Relaxed point defects in Ta2Y3Si3 (P63/mcm)

Each is one defect in a periodic cell, named by the atoms that it adds and removes. Nearby atoms may have rearranged, and its site needn't be the most stable one. Unless it was free, the lattice is the bulk crystal's, which may come from another functional.

One interstitial He atom (HeSi6Ta4Y6), relaxed in r2SCAN with the lattice free:
17
Lattice="-0.0001 0.0001 -5.6163 -4.0972 -7.0967 0.0001 -4.0973 7.0968 -0.0002" pbc="T T T"
Ta -4.182 -2.275 -5.588
Ta -4.182 2.456 -5.588
Y -1.171 -1.791 -4.26
Y -6.107 0.09 -4.26
Y -1.171 1.971 -4.26
Si -2.566 -4.207 -4.13
Si -3.317 0.09 -4.13
Si -2.566 4.387 -4.132
Ta -4.182 -2.275 -2.779
He -0.075 0.073 -2.778
Ta -4.182 2.456 -2.779
Si -1.701 -2.71 -1.428
Si -5.046 0.09 -1.428
Si -1.701 2.889 -1.428
Y -3.096 -5.126 -1.298
Y -2.257 0.09 -1.299
Y -3.096 5.306 -1.3
